Relaxed surfaces of MgNiTiP2O9 (Pnma)

Miller indices refer to the conventional cell with roughly a = 14.2 Å, b = 6.3 Å, c = 7.3 Å. A slab's termination, or an adsorbate's site, needn't be the most stable one. Unless it was free, the lattice is the bulk crystal's, which may come from another functional.

A (100) slab (4 Mg, 4 Ni, 36 O, 8 P and 4 Ti atoms, net moment 8 μB), relaxed in r2SCAN+U:
56
Lattice="6.2827 0 0 0 7.3509 0 0 0 32.0876" pbc="T T F"
O 3.398 3.99 7.77
O 6.026 3.99 7.77
P 4.712 3.685 8.345
O 4.712 2.101 8.988
Mg 4.712 0.263 9.412
O 4.712 4.301 9.92
O 0.338 2.675 10.937
O 2.803 2.675 10.937
Ti 4.712 2.763 10.871
O 4.712 0.58 11.307
P 1.571 2.314 11.711
O 1.571 0.783 11.95
Ni 3.198 7.129 12.538
Ni 6.226 7.129 12.538
O 4.712 3.322 12.75
O 4.712 5.832 12.879
O 1.571 3.046 13.075
O 1.571 5.965 13.258
P 4.712 4.516 13.668
Ti 1.571 4.49 14.251
O 3.392 0.676 14.353
O 6.033 0.676 14.353
O 3.529 4.463 14.655
O 5.895 4.463 14.655
P 4.712 0.732 15.16
Mg 1.571 0.349 15.58
O 1.571 3.259 15.904
O 1.571 5.684 16.025
O 4.712 2.008 16.062
O 4.712 6.934 16.184
Mg 4.712 4.025 16.508
P 1.571 4.407 16.928
O 0.388 0.788 17.433
O 2.754 0.788 17.433
O 0.25 4.351 17.734
O 2.891 4.351 17.734
Ti 4.712 0.814 17.837
P 1.571 0.841 18.42
O 4.712 2.29 18.83
O 4.712 6.722 19.012
O 1.571 2.157 19.209
O 1.571 6.998 19.337
Ni 0.056 3.454 19.549
Ni 3.085 3.454 19.549
O 4.712 4.458 20.138
P 4.712 5.99 20.377
O 1.571 4.256 20.781
Ti 1.571 6.439 21.217
O 3.479 6.35 21.151
O 5.945 6.35 21.151
O 1.571 0.625 22.168
Mg 1.571 3.938 22.676
O 1.571 5.776 23.099
P 1.571 0.01 23.743
O 0.257 0.315 24.318
O 2.885 0.315 24.318
